Relaxed structures: Pmmn Cu3Ge(001) on R-3m MgCN2(01-12)

3 cells of Cu3Ge(001) on 4 of MgCN2(01-12), with [010] along [01-1-1]; the film is strained by +4.0% and −2.9% in the plane and −0.2% along its normal. The learned potential PET-MAD placed the film on the substrate, for up to three pairs of terminations. DFT then relaxed up to 6 Å on each side of the interface, with the rest of the substrate held and the rest of the film rigid, and the same atoms of each slab alone.

The interface (28 C, 54 Cu, 18 Ge, 28 Mg and 56 N atoms), relaxed in r2SCAN+rVV10:
184
Lattice="0 5.0642 0 -12.9714 0 0 0 0 44.8" pbc="T T F"
N -11.352 2.479 7.189
N -8.109 2.479 7.189
N -4.866 2.479 7.189
N -1.623 2.479 7.189
C -11.35 1.314 7.515
C -8.107 1.314 7.515
C -4.864 1.314 7.515
C -1.621 1.314 7.515
Mg -9.73 3.781 7.629
Mg -6.487 3.781 7.629
Mg -3.244 3.781 7.629
Mg -0.001 3.781 7.629
N -11.351 0.133 7.883
N -8.108 0.133 7.883
N -4.865 0.133 7.883
N -1.622 0.133 7.883
N -9.73 3.556 9.761
N -6.487 3.556 9.761
N -3.244 3.556 9.761
N -0.001 3.556 9.761
Mg -11.351 4.945 10.124
Mg -8.108 4.945 10.124
Mg -4.866 4.945 10.124
Mg -1.623 4.945 10.124
C -9.73 2.411 10.175
C -6.487 2.411 10.175
C -3.244 2.411 10.175
C -0.001 2.411 10.175
N -9.729 1.263 10.587
N -6.486 1.263 10.587
N -3.243 1.263 10.587
N -0.001 1.263 10.587
N -11.35 4.582 12.306
N -8.107 4.582 12.306
N -4.864 4.582 12.306
N -1.621 4.582 12.306
Mg -9.729 0.911 12.759
Mg -6.486 0.911 12.759
Mg -3.243 0.911 12.759
Mg 0 0.911 12.759
C -11.35 3.443 12.759
C -8.107 3.443 12.759
C -4.864 3.443 12.759
C -1.621 3.443 12.759
N -11.35 2.304 13.212
N -8.107 2.304 13.212
N -4.864 2.304 13.212
N -1.621 2.304 13.212
N -9.729 0.556 14.916
N -6.486 0.556 14.916
N -3.243 0.556 14.916
N 0 0.556 14.916
Mg -11.35 1.949 15.369
Mg -8.107 1.949 15.369
Mg -4.864 1.949 15.369
Mg -1.621 1.949 15.369
C -9.729 4.481 15.369
C -6.486 4.481 15.369
C -3.243 4.481 15.369
C 0 4.481 15.369
N -9.729 3.343 15.822
N -6.486 3.343 15.822
N -3.243 3.343 15.822
N 0 3.343 15.822
N -11.35 1.594 17.525
N -8.107 1.594 17.525
N -4.864 1.594 17.525
N -1.621 1.594 17.525
C -11.35 0.456 17.978
C -8.107 0.456 17.978
C -4.864 0.456 17.978
C -1.621 0.456 17.978
Mg -9.729 2.988 17.978
Mg -6.486 2.988 17.978
Mg -3.243 2.988 17.978
Mg 0 2.988 17.978
N -11.35 4.381 18.431
N -8.107 4.381 18.431
N -4.864 4.381 18.431
N -1.621 4.381 18.431
N -9.722 2.623 20.142
N -6.477 2.643 20.148
N -3.252 2.643 20.147
N -0.007 2.623 20.142
C -9.719 1.478 20.573
C -6.484 1.505 20.596
C -3.244 1.505 20.596
C -0.01 1.478 20.573
Mg -11.35 4.011 20.593
Mg -8.103 4.022 20.594
Mg -4.864 4.047 20.598
Mg -1.625 4.022 20.593
N -9.714 0.335 21.003
N -0.014 0.335 21.003
N -6.491 0.369 21.047
N -3.238 0.369 21.047
N -11.35 3.696 22.765
N -8.073 3.687 22.79
N -4.864 3.724 22.795
N -1.655 3.687 22.79
C -11.35 2.52 23.14
Mg -12.938 0.013 23.151
Mg -9.762 0.013 23.151
Mg -6.513 0.065 23.21
Mg -3.215 0.065 23.21
C -8.123 2.535 23.206
C -1.606 2.535 23.206
C -4.864 2.564 23.185
N -11.35 1.366 23.504
N -8.179 1.395 23.649
N -4.864 1.415 23.614
N -1.549 1.395 23.649
Cu -9.057 1.456 25.742
Cu -0.672 1.457 25.741
Cu -4.865 1.453 25.768
Ge -9.225 3.989 25.903
Ge -0.504 3.989 25.903
Ge -4.865 3.999 25.965
Cu -11.35 0.186 26.533
Cu -11.351 2.723 26.546
Cu -6.997 0.151 26.574
Cu -2.732 0.15 26.574
Cu -7.003 2.747 26.58
Cu -2.727 2.747 26.581
Cu -9.18 0.208 28.006
Cu -0.549 0.208 28.006
Cu -9.184 2.712 28.007
Cu -0.546 2.712 28.007
Cu -4.864 0.208 28.066
Cu -4.865 2.709 28.052
Ge -11.35 1.456 28.756
Ge -7.031 1.454 28.754
Ge -2.699 1.454 28.754
Cu -11.35 3.993 28.756
Cu -7.021 3.986 28.814
Cu -2.708 3.986 28.814
Cu -9.19 1.454 30.258
Cu -4.864 1.458 30.282
Cu -0.538 1.455 30.258
Ge -9.189 3.988 30.317
Ge -4.864 3.988 30.347
Ge -0.539 3.988 30.317
Cu -11.35 0.185 31.037
Cu -7.026 0.185 31.037
Cu -2.703 0.185 31.037
Cu -11.35 2.725 31.037
Cu -7.026 2.725 31.037
Cu -2.703 2.725 31.037
Cu -9.188 0.193 32.503
Cu -4.864 0.193 32.503
Cu -0.54 0.193 32.503
Cu -9.188 2.718 32.502
Cu -4.864 2.718 32.502
Cu -0.541 2.718 32.502
Ge -11.348 1.455 33.196
Ge -7.025 1.455 33.196
Ge -2.701 1.455 33.196
Cu -11.347 3.986 33.254
Cu -7.023 3.986 33.254
Cu -2.699 3.986 33.254
Cu -9.188 1.458 34.735
Cu -4.864 1.458 34.735
Cu -0.54 1.458 34.735
Ge -9.188 3.988 34.751
Ge -4.864 3.988 34.751
Ge -0.54 3.988 34.751
Cu -11.35 0.207 35.44
Cu -7.026 0.207 35.44
Cu -2.703 0.207 35.44
Cu -11.354 2.706 35.441
Cu -7.03 2.706 35.441
Cu -2.706 2.706 35.441
Cu -9.188 0.204 36.973
Cu -4.865 0.204 36.973
Cu -0.541 0.204 36.973
Cu -9.184 2.711 36.974
Cu -4.86 2.711 36.974
Cu -0.537 2.711 36.974
Cu -11.348 3.988 37.581
Cu -7.024 3.988 37.581
Cu -2.7 3.988 37.581
Ge -11.347 1.455 37.675
Ge -7.023 1.455 37.675
Ge -2.7 1.455 37.675

The strained slab of Pmmn Cu3Ge(001) alone (54 Cu and 18 Ge atoms), relaxed in r2SCAN+rVV10:
72
Lattice="0 5.0642 0 -12.9714 0 0 0 0 25.6" pbc="T T F"
Ge -9.188 3.969 6.877
Ge -4.865 3.969 6.877
Ge -0.541 3.969 6.877
Cu -9.189 1.436 6.957
Cu -4.865 1.437 6.957
Cu -0.541 1.437 6.957
Cu -11.351 0.152 7.565
Cu -7.026 0.153 7.565
Cu -2.703 0.153 7.565
Cu -11.351 2.721 7.566
Cu -7.027 2.721 7.566
Cu -2.703 2.721 7.566
Cu -9.189 0.16 9.101
Cu -4.865 0.159 9.101
Cu -0.541 0.159 9.101
Cu -9.189 2.714 9.101
Cu -4.866 2.714 9.101
Cu -0.541 2.714 9.101
Ge -11.35 1.437 9.767
Ge -7.027 1.437 9.767
Ge -2.703 1.437 9.767
Cu -11.351 3.969 9.816
Cu -7.028 3.969 9.816
Cu -2.704 3.969 9.816
Cu -9.188 1.436 11.317
Cu -4.864 1.436 11.316
Cu -0.54 1.436 11.317
Ge -9.188 3.969 11.372
Ge -4.864 3.968 11.372
Ge -0.541 3.968 11.372
Cu -11.35 0.166 12.068
Cu -7.026 0.166 12.068
Cu -2.703 0.166 12.068
Cu -11.35 2.706 12.067
Cu -7.026 2.706 12.067
Cu -2.702 2.706 12.067
Cu -9.188 0.174 13.533
Cu -4.864 0.174 13.533
Cu -0.54 0.174 13.533
Cu -9.188 2.699 13.533
Cu -4.864 2.699 13.533
Cu -0.54 2.699 13.533
Ge -11.348 1.436 14.227
Ge -7.024 1.436 14.227
Ge -2.701 1.436 14.227
Cu -11.346 3.967 14.284
Cu -7.023 3.967 14.284
Cu -2.699 3.967 14.284
Cu -9.188 1.439 15.766
Cu -4.864 1.439 15.766
Cu -0.54 1.439 15.766
Ge -9.188 3.97 15.782
Ge -4.864 3.97 15.782
Ge -0.54 3.97 15.782
Cu -11.35 0.188 16.471
Cu -7.026 0.188 16.471
Cu -2.702 0.188 16.471
Cu -11.354 2.688 16.471
Cu -7.03 2.688 16.471
Cu -2.706 2.688 16.471
Cu -9.188 0.185 18.003
Cu -4.864 0.185 18.003
Cu -0.541 0.185 18.003
Cu -9.184 2.692 18.005
Cu -4.86 2.692 18.005
Cu -0.536 2.692 18.005
Cu -11.348 3.969 18.611
Cu -7.024 3.969 18.611
Cu -2.7 3.969 18.611
Ge -11.347 1.437 18.706
Ge -7.023 1.437 18.706
Ge -2.699 1.437 18.706

The interface (28 C, 54 Cu, 18 Ge, 28 Mg and 56 N atoms), relaxed in r2SCAN+rVV10:
184
Lattice="0 5.0642 0 -12.9714 0 0 0 0 43.2" pbc="T T F"
N -11.352 2.479 6.503
N -8.109 2.479 6.503
N -4.866 2.479 6.503
N -1.623 2.479 6.503
C -11.35 1.314 6.829
C -8.107 1.314 6.829
C -4.864 1.314 6.829
C -1.621 1.314 6.829
Mg -9.73 3.781 6.942
Mg -6.487 3.781 6.942
Mg -3.244 3.781 6.942
Mg -0.001 3.781 6.942
N -11.351 0.133 7.196
N -8.108 0.133 7.196
N -4.865 0.133 7.196
N -1.622 0.133 7.196
N -9.73 3.556 9.075
N -6.487 3.556 9.075
N -3.244 3.556 9.075
N -0.001 3.556 9.075
Mg -11.351 4.945 9.437
Mg -8.108 4.945 9.437
Mg -4.866 4.945 9.437
Mg -1.623 4.945 9.437
C -9.73 2.411 9.488
C -6.487 2.411 9.488
C -3.244 2.411 9.488
C -0.001 2.411 9.488
N -9.729 1.263 9.9
N -6.486 1.263 9.9
N -3.243 1.263 9.9
N -0.001 1.263 9.9
N -11.35 4.582 11.619
N -8.107 4.582 11.619
N -4.864 4.582 11.619
N -1.621 4.582 11.619
Mg -9.729 0.911 12.072
Mg -6.486 0.911 12.072
Mg -3.243 0.911 12.072
Mg 0 0.911 12.072
C -11.35 3.443 12.072
C -8.107 3.443 12.072
C -4.864 3.443 12.072
C -1.621 3.443 12.072
N -11.35 2.304 12.526
N -8.107 2.304 12.526
N -4.864 2.304 12.526
N -1.621 2.304 12.526
N -9.729 0.556 14.229
N -6.486 0.556 14.229
N -3.243 0.556 14.229
N 0 0.556 14.229
Mg -11.35 1.949 14.682
Mg -8.107 1.949 14.682
Mg -4.864 1.949 14.682
Mg -1.621 1.949 14.682
C -9.729 4.481 14.682
C -6.486 4.481 14.682
C -3.243 4.481 14.682
C 0 4.481 14.682
N -9.729 3.343 15.135
N -6.486 3.343 15.135
N -3.243 3.343 15.135
N 0 3.343 15.135
N -11.35 1.594 16.838
N -8.107 1.594 16.838
N -4.864 1.594 16.838
N -1.621 1.594 16.838
C -11.35 0.456 17.291
C -8.107 0.456 17.291
C -4.864 0.456 17.291
C -1.621 0.456 17.291
Mg -9.729 2.988 17.291
Mg -6.486 2.988 17.291
Mg -3.243 2.988 17.291
Mg 0 2.988 17.291
N -11.35 4.381 17.744
N -8.107 4.381 17.744
N -4.864 4.381 17.744
N -1.621 4.381 17.744
N -9.721 2.645 19.456
N -6.474 2.649 19.484
N -3.254 2.649 19.484
N -0.007 2.646 19.456
C -9.708 1.493 19.864
C -6.479 1.51 19.931
C -3.249 1.51 19.931
C -0.02 1.493 19.864
Mg -11.35 4.037 19.887
Mg -8.099 4.031 19.913
Mg -1.629 4.031 19.913
Mg -4.864 4.053 19.938
N -9.695 0.343 20.272
N -0.033 0.343 20.271
N -6.483 0.373 20.381
N -3.245 0.373 20.381
N -8.104 3.729 22.139
N -1.624 3.729 22.138
N -11.35 3.774 22.054
N -4.864 3.759 22.184
Mg -12.93 0.06 22.419
Mg -9.77 0.06 22.42
C -11.35 2.578 22.356
C -8.165 2.568 22.534
C -1.562 2.568 22.533
Mg -6.526 0.092 22.555
Mg -3.201 0.092 22.555
N -11.35 1.411 22.646
C -4.864 2.595 22.567
N -8.217 1.414 22.933
N -1.511 1.414 22.93
N -4.863 1.43 22.95
Cu -9.078 1.374 25.09
Cu -4.86 1.356 25.099
Cu -0.641 1.374 25.092
Cu -9.198 3.916 25.329
Cu -4.86 3.917 25.334
Cu -0.522 3.916 25.329
Cu -11.345 0.14 25.665
Ge -11.345 2.626 25.662
Cu -6.996 0.097 25.822
Cu -2.723 0.098 25.822
Ge -6.991 2.65 25.776
Ge -2.727 2.65 25.775
Ge -9.185 0.139 27.388
Ge -4.856 0.138 27.416
Ge -0.527 0.138 27.388
Cu -9.168 2.617 27.425
Cu -4.855 2.612 27.434
Cu -0.54 2.617 27.426
Cu -11.34 3.896 28.017
Cu -11.341 1.382 28.07
Cu -7.023 1.374 28.117
Cu -2.687 1.374 28.116
Cu -7.013 3.889 28.093
Cu -2.697 3.889 28.093
Cu -9.188 1.367 29.603
Cu -4.855 1.369 29.616
Cu -0.522 1.367 29.603
Cu -9.19 3.9 29.594
Cu -4.855 3.901 29.611
Cu -0.519 3.9 29.594
Cu -11.341 0.096 30.341
Cu -7.017 0.096 30.341
Cu -2.693 0.096 30.341
Ge -11.341 2.628 30.314
Ge -7.017 2.628 30.314
Ge -2.693 2.628 30.314
Cu -9.179 2.628 31.827
Cu -4.855 2.628 31.827
Cu -0.531 2.628 31.827
Ge -9.179 0.096 31.854
Ge -4.855 0.096 31.854
Ge -0.531 0.096 31.854
Cu -11.344 1.366 32.528
Cu -7.02 1.366 32.528
Cu -2.697 1.366 32.528
Cu -11.341 3.891 32.526
Cu -7.017 3.891 32.526
Cu -2.693 3.891 32.526
Cu -9.183 1.353 34.086
Cu -4.86 1.353 34.086
Cu -0.536 1.353 34.086
Cu -9.182 3.905 34.085
Cu -4.858 3.905 34.085
Cu -0.534 3.905 34.085
Cu -11.347 0.097 34.671
Cu -7.023 0.097 34.671
Cu -2.699 0.097 34.671
Ge -11.339 2.629 34.697
Ge -7.015 2.629 34.697
Ge -2.691 2.629 34.697
Cu -9.175 2.63 36.357
Cu -4.851 2.63 36.357
Cu -0.527 2.63 36.357
Ge -9.176 0.098 36.508
Ge -4.853 0.098 36.508
Ge -0.529 0.098 36.508
Cu -11.338 1.357 36.836
Cu -7.014 1.357 36.836
Cu -2.691 1.357 36.836
Cu -11.337 3.901 36.835
Cu -7.014 3.901 36.835
Cu -2.69 3.901 36.835

The strained slab of Pmmn Cu3Ge(001) alone (54 Cu and 18 Ge atoms), relaxed in r2SCAN+rVV10:
72
Lattice="0 5.0642 0 -12.9714 0 0 0 0 25.6" pbc="T T F"
Cu -8.972 1.339 7.049
Cu -4.648 1.338 7.049
Cu -0.324 1.338 7.049
Cu -8.972 3.863 7.049
Cu -4.648 3.863 7.049
Cu -0.324 3.863 7.049
Ge -11.159 2.6 7.316
Ge -6.835 2.6 7.317
Ge -2.512 2.6 7.316
Cu -11.154 0.068 7.472
Cu -6.83 0.068 7.472
Cu -2.507 0.068 7.472
Ge -9.17 0.069 9.161
Ge -4.846 0.068 9.161
Ge -0.523 0.069 9.161
Cu -9.225 2.6 9.209
Cu -4.901 2.6 9.209
Cu -0.577 2.6 9.209
Cu -11.367 1.348 9.78
Cu -7.043 1.348 9.78
Cu -2.72 1.348 9.78
Cu -11.367 3.853 9.78
Cu -7.043 3.853 9.781
Cu -2.72 3.853 9.78
Cu -9.18 1.331 11.34
Cu -4.856 1.331 11.34
Cu -0.532 1.331 11.34
Cu -9.179 3.869 11.34
Cu -4.856 3.869 11.34
Cu -0.532 3.869 11.34
Ge -11.334 2.6 12.027
Ge -7.011 2.6 12.027
Ge -2.687 2.6 12.027
Cu -11.335 0.068 12.054
Cu -7.011 0.068 12.054
Cu -2.687 0.068 12.054
Cu -9.173 2.6 13.54
Cu -4.849 2.6 13.54
Cu -0.525 2.6 13.54
Ge -9.172 0.068 13.568
Ge -4.849 0.068 13.568
Ge -0.525 0.068 13.568
Cu -11.338 1.338 14.242
Cu -7.014 1.338 14.242
Cu -2.69 1.338 14.242
Cu -11.334 3.863 14.24
Cu -7.011 3.863 14.24
Cu -2.687 3.863 14.24
Cu -9.177 1.324 15.8
Cu -4.853 1.324 15.8
Cu -0.53 1.324 15.8
Cu -9.175 3.876 15.798
Cu -4.852 3.876 15.798
Cu -0.528 3.876 15.798
Cu -11.341 0.068 16.385
Cu -7.017 0.068 16.385
Cu -2.693 0.068 16.385
Ge -11.332 2.6 16.41
Ge -7.009 2.6 16.41
Ge -2.685 2.6 16.41
Cu -9.169 2.602 18.07
Cu -4.845 2.602 18.07
Cu -0.521 2.602 18.07
Ge -9.17 0.07 18.221
Ge -4.846 0.07 18.221
Ge -0.522 0.07 18.221
Cu -11.332 1.328 18.549
Cu -7.008 1.328 18.549
Cu -2.684 1.328 18.549
Cu -11.331 3.872 18.549
Cu -7.007 3.872 18.549
Cu -2.684 3.872 18.549
